Relaxed structures: Pnma SrCO3(001) on F-43m GaAs(110)

3 cells of SrCO3(001) on 4 of GaAs(110), with [100] along [001]; the film is strained by +4.3% and −4.5% in the plane and −0.3% along its normal. The learned potential PET-MAD placed the film on the substrate, for up to three pairs of terminations. DFT then relaxed up to 6 Å on each side of the interface, with the rest of the substrate held and the rest of the film rigid, and the same atoms of each slab alone.

The interface (48 As, 30 C, 48 Ga, 90 O and 30 Sr atoms), relaxed in r2SCAN+rVV10:
246
Lattice="0 5.6497 0 -15.9798 0 0 0 0 57.6" pbc="T T F"
As -11.993 1.229 6.844
As -7.998 1.229 6.844
As -4.003 1.229 6.844
As -0.008 1.229 6.844
Ga -13.99 2.421 7.513
Ga -9.995 2.421 7.513
Ga -6 2.421 7.513
Ga -2.005 2.421 7.513
Ga -11.986 0.015 8.997
Ga -7.991 0.015 8.997
Ga -3.996 0.015 8.997
Ga -0.001 0.015 8.997
As -13.985 4.246 9.097
As -9.99 4.246 9.097
As -5.995 4.246 9.097
As -2 4.246 9.097
As -11.986 1.387 11.063
As -7.991 1.387 11.063
As -3.996 1.387 11.063
As -0.001 1.387 11.063
Ga -13.982 2.811 11.095
Ga -9.988 2.811 11.095
Ga -5.992 2.811 11.095
Ga -1.998 2.811 11.095
Ga -11.985 0 13.076
Ga -7.99 0 13.076
Ga -3.995 0 13.076
Ga 0 0 13.076
As -13.982 4.237 13.076
As -9.987 4.237 13.076
As -5.992 4.237 13.076
As -1.998 4.237 13.076
As -11.985 1.412 15.074
As -7.99 1.412 15.074
As -3.995 1.412 15.074
As 0 1.412 15.074
Ga -13.982 2.825 15.074
Ga -9.987 2.825 15.074
Ga -5.992 2.825 15.074
Ga -1.998 2.825 15.074
Ga -11.985 0 17.071
Ga -7.99 0 17.071
Ga -3.995 0 17.071
Ga 0 0 17.071
As -13.982 4.237 17.071
As -9.987 4.237 17.071
As -5.992 4.237 17.071
As -1.998 4.237 17.071
As -11.985 1.412 19.069
As -7.99 1.412 19.069
As -3.995 1.412 19.069
As 0 1.412 19.069
Ga -13.982 2.825 19.069
Ga -9.987 2.825 19.069
Ga -5.992 2.825 19.069
Ga -1.998 2.825 19.069
Ga -11.985 0 21.066
Ga -7.99 0 21.066
Ga -3.995 0 21.066
Ga 0 0 21.066
As -13.982 4.237 21.066
As -9.987 4.237 21.066
As -5.992 4.237 21.066
As -1.998 4.237 21.066
As -11.985 1.412 23.064
As -7.99 1.412 23.064
As -3.995 1.412 23.064
As 0 1.412 23.064
Ga -13.982 2.825 23.064
Ga -9.987 2.825 23.064
Ga -5.992 2.825 23.064
Ga -1.998 2.825 23.064
As -9.988 4.237 25.029
Ga -12.008 5.62 25.016
Ga -7.968 5.62 25.016
Ga -3.974 0.035 25.113
Ga -0.021 0.035 25.113
As -14.012 4.235 25.062
As -5.964 4.235 25.061
As -1.998 4.228 25.083
As -12.007 1.439 26.995
As -7.969 1.438 26.995
Ga -9.988 2.805 27.003
Ga -14.026 2.865 27.094
Ga -5.95 2.864 27.093
As -3.987 1.425 27.167
As -0.01 1.425 27.167
Ga -1.998 2.909 27.164
Ga -11.929 5.205 28.472
Ga -8.047 5.204 28.471
As -9.988 3.99 29.137
Ga -15.882 5.495 29.082
Ga -4.096 5.494 29.082
As -13.9 4.086 29.222
As -6.076 4.084 29.221
As -1.999 4.242 29.192
O -15.854 0.879 30.773
O -4.127 0.878 30.772
O -9.992 1.107 31.211
Sr -12.473 2.03 31.245
Sr -7.511 2.031 31.244
Sr -2.001 2.117 31.399
C -15.399 0.707 32.006
C -4.583 0.707 32.004
O -14.188 0.415 32.219
O -5.795 0.414 32.216
O -3.639 3.726 32.247
O -0.365 3.727 32.246
O -11.117 3.807 32.174
O -8.867 3.807 32.176
C -9.991 1 32.477
O -14.181 3.186 32.562
O -5.803 3.186 32.561
C -9.992 3.845 32.795
O -3.742 0.927 32.958
O -0.262 0.927 32.959
C -15.302 3.64 32.987
C -4.682 3.639 32.986
O -11.109 0.986 33.142
O -8.873 0.986 33.142
Sr -12.659 4.743 33.961
Sr -7.323 4.744 33.961
Sr -2.002 4.815 33.969
O -9.992 3.948 34.085
O -15.383 4.018 34.227
O -4.603 4.019 34.227
Sr -15.312 1.797 35.373
Sr -9.991 1.8 35.372
Sr -4.669 1.798 35.373
O -12.665 2.66 35.377
O -7.326 2.66 35.377
O -2.006 2.661 35.372
O -13.761 5.585 36.184
O -11.547 5.584 36.186
O -8.434 5.585 36.184
O -6.22 5.584 36.186
O -3.108 5.585 36.184
O -0.893 5.584 36.186
C -12.655 2.753 36.654
C -7.328 2.753 36.654
C -2.001 2.753 36.654
C -12.654 5.579 36.847
C -7.328 5.579 36.847
C -2.001 5.579 36.847
O -13.76 2.76 37.32
O -11.545 2.757 37.312
O -8.433 2.76 37.32
O -6.219 2.757 37.312
O -3.106 2.76 37.32
O -0.892 2.757 37.312
Sr -15.317 4.632 38.128
Sr -9.991 4.632 38.128
Sr -4.664 4.632 38.128
O -12.655 5.524 38.131
O -7.329 5.524 38.131
O -2.002 5.524 38.131
O -15.319 1.05 39.552
O -9.993 1.05 39.552
O -4.666 1.05 39.552
Sr -12.651 1.938 39.564
Sr -7.324 1.938 39.564
Sr -1.998 1.938 39.564
O -14.214 3.804 40.373
O -11.092 3.816 40.377
O -8.888 3.804 40.373
O -5.765 3.816 40.377
O -3.561 3.804 40.373
O -0.439 3.816 40.377
C -15.32 0.981 40.838
C -9.993 0.981 40.838
C -4.667 0.981 40.838
C -15.315 3.807 41.043
C -9.989 3.807 41.043
C -4.662 3.807 41.043
O -14.214 0.981 41.503
O -11.094 0.992 41.513
O -8.888 0.981 41.503
O -5.767 0.992 41.513
O -3.561 0.981 41.503
O -0.441 0.992 41.513
O -15.322 3.873 42.325
O -9.995 3.873 42.325
O -4.669 3.873 42.325
Sr -12.654 4.763 42.318
Sr -7.327 4.763 42.318
Sr -2.001 4.763 42.318
Sr -15.316 1.807 43.753
Sr -9.99 1.807 43.753
Sr -4.663 1.807 43.753
O -12.658 2.699 43.75
O -7.331 2.699 43.75
O -2.005 2.699 43.75
O -13.761 5.585 44.565
O -11.547 5.584 44.567
O -8.434 5.585 44.565
O -6.22 5.584 44.567
O -3.108 5.585 44.565
O -0.893 5.584 44.567
C -12.655 2.753 45.035
C -7.328 2.753 45.035
C -2.001 2.753 45.035
C -12.654 5.579 45.228
C -7.328 5.579 45.228
C -2.001 5.579 45.228
O -13.76 2.76 45.701
O -11.545 2.757 45.693
O -8.433 2.76 45.701
O -6.219 2.757 45.693
O -3.106 2.76 45.701
O -0.892 2.757 45.693
Sr -15.316 4.646 46.518
Sr -9.989 4.646 46.518
Sr -4.663 4.646 46.518
O -12.655 5.507 46.508
O -7.329 5.507 46.508
O -2.002 5.507 46.508
O -15.318 1.083 47.938
O -9.991 1.083 47.938
O -4.665 1.083 47.938
Sr -12.653 1.948 47.912
Sr -7.326 1.948 47.912
Sr -2 1.948 47.912
O -14.204 3.813 48.797
O -11.104 3.819 48.794
O -8.878 3.813 48.797
O -5.777 3.819 48.794
O -3.551 3.813 48.797
O -0.451 3.819 48.794
C -15.318 1.016 49.23
C -9.991 1.016 49.23
C -4.665 1.016 49.23
C -15.318 3.855 49.474
C -9.992 3.855 49.474
C -4.665 3.855 49.474
O -14.188 0.996 49.85
O -11.119 1 49.853
O -8.862 0.996 49.85
O -5.792 1 49.853
O -3.535 0.996 49.85
O -0.466 1 49.853
Sr -12.654 4.847 50.447
Sr -7.327 4.847 50.447
Sr -2.001 4.847 50.447
O -15.32 4.006 50.727
O -9.994 4.006 50.727
O -4.667 4.006 50.727

The strained slab of Pnma SrCO3(001) alone (30 C, 90 O and 30 Sr atoms), relaxed in r2SCAN+rVV10:
150
Lattice="0 5.6497 0 -15.9798 0 0 0 0 33.6" pbc="T T F"
O -15.319 1.193 7.02
O -9.993 1.193 7.02
O -4.666 1.193 7.02
Sr -12.654 2.04 7.281
Sr -7.328 2.04 7.281
Sr -2.001 2.04 7.281
O -14.188 3.842 7.895
O -11.121 3.843 7.894
O -8.862 3.842 7.895
O -5.794 3.843 7.894
O -3.535 3.842 7.895
O -0.468 3.843 7.894
C -15.318 1.054 8.277
C -9.991 1.054 8.277
C -4.665 1.054 8.277
C -15.318 3.866 8.514
C -9.991 3.866 8.514
C -4.665 3.866 8.515
O -14.202 1.019 8.953
O -11.107 1.02 8.955
O -8.876 1.019 8.954
O -5.78 1.02 8.955
O -3.549 1.019 8.953
O -0.454 1.02 8.955
O -15.319 3.938 9.808
O -9.992 3.938 9.808
O -4.665 3.938 9.808
Sr -12.654 4.797 9.828
Sr -7.328 4.797 9.828
Sr -2.001 4.797 9.828
Sr -15.317 1.845 11.213
Sr -9.99 1.845 11.213
Sr -4.663 1.845 11.213
O -12.658 2.707 11.233
O -7.332 2.707 11.233
O -2.005 2.707 11.233
O -13.761 5.609 12.043
O -11.546 5.608 12.045
O -8.434 5.609 12.043
O -6.22 5.608 12.045
O -3.107 5.609 12.043
O -0.893 5.608 12.045
C -12.654 2.778 12.513
C -7.327 2.778 12.513
C -2.001 2.778 12.513
C -12.654 5.603 12.707
C -7.327 5.603 12.707
C -2.001 5.603 12.707
O -13.759 2.785 13.179
O -11.545 2.781 13.171
O -8.432 2.785 13.179
O -6.218 2.781 13.171
O -3.106 2.785 13.179
O -0.891 2.781 13.171
Sr -15.317 4.657 13.988
Sr -9.99 4.657 13.988
Sr -4.663 4.657 13.988
O -12.655 5.549 13.99
O -7.328 5.549 13.99
O -2.001 5.549 13.99
O -15.319 1.075 15.411
O -9.992 1.075 15.411
O -4.666 1.075 15.411
Sr -12.651 1.963 15.423
Sr -7.324 1.963 15.423
Sr -1.997 1.963 15.423
O -14.214 3.828 16.232
O -11.091 3.84 16.236
O -8.887 3.828 16.232
O -5.764 3.84 16.236
O -3.561 3.828 16.232
O -0.438 3.84 16.236
C -15.319 1.005 16.697
C -9.993 1.005 16.697
C -4.666 1.005 16.697
C -15.315 3.832 16.902
C -9.988 3.832 16.902
C -4.662 3.832 16.902
O -14.214 1.006 17.362
O -11.093 1.017 17.372
O -8.887 1.006 17.362
O -5.767 1.017 17.372
O -3.561 1.006 17.362
O -0.44 1.017 17.372
O -15.321 3.897 18.184
O -9.995 3.897 18.184
O -4.668 3.897 18.184
Sr -12.653 4.787 18.177
Sr -7.327 4.787 18.177
Sr -2 4.787 18.177
Sr -15.316 1.832 19.613
Sr -9.989 1.832 19.613
Sr -4.662 1.832 19.613
O -12.658 2.724 19.609
O -7.331 2.724 19.609
O -2.004 2.724 19.609
O -13.761 5.609 20.425
O -11.546 5.608 20.426
O -8.434 5.609 20.425
O -6.22 5.608 20.426
O -3.107 5.609 20.425
O -0.893 5.608 20.426
C -12.654 2.778 20.894
C -7.327 2.778 20.894
C -2.001 2.778 20.894
C -12.654 5.603 21.088
C -7.327 5.603 21.088
C -2.001 5.603 21.088
O -13.759 2.785 21.56
O -11.545 2.781 21.552
O -8.432 2.785 21.56
O -6.218 2.781 21.552
O -3.106 2.785 21.56
O -0.891 2.781 21.552
Sr -15.315 4.671 22.377
Sr -9.989 4.671 22.377
Sr -4.662 4.671 22.377
O -12.655 5.532 22.367
O -7.328 5.532 22.367
O -2.002 5.532 22.367
O -15.317 1.107 23.797
O -9.991 1.107 23.797
O -4.664 1.107 23.797
Sr -12.652 1.973 23.772
Sr -7.326 1.973 23.772
Sr -1.999 1.973 23.772
O -14.204 3.838 24.657
O -11.103 3.844 24.653
O -8.877 3.838 24.657
O -5.777 3.844 24.653
O -3.551 3.838 24.657
O -0.45 3.844 24.653
C -15.317 1.04 25.09
C -9.991 1.04 25.09
C -4.664 1.04 25.09
C -15.318 3.879 25.333
C -9.991 3.879 25.333
C -4.665 3.879 25.333
O -14.188 1.02 25.71
O -11.119 1.025 25.712
O -8.861 1.02 25.71
O -5.792 1.025 25.712
O -3.535 1.02 25.71
O -0.465 1.025 25.712
Sr -12.653 4.872 26.307
Sr -7.327 4.872 26.307
Sr -2 4.872 26.307
O -15.32 4.031 26.586
O -9.993 4.031 26.586
O -4.667 4.031 26.586
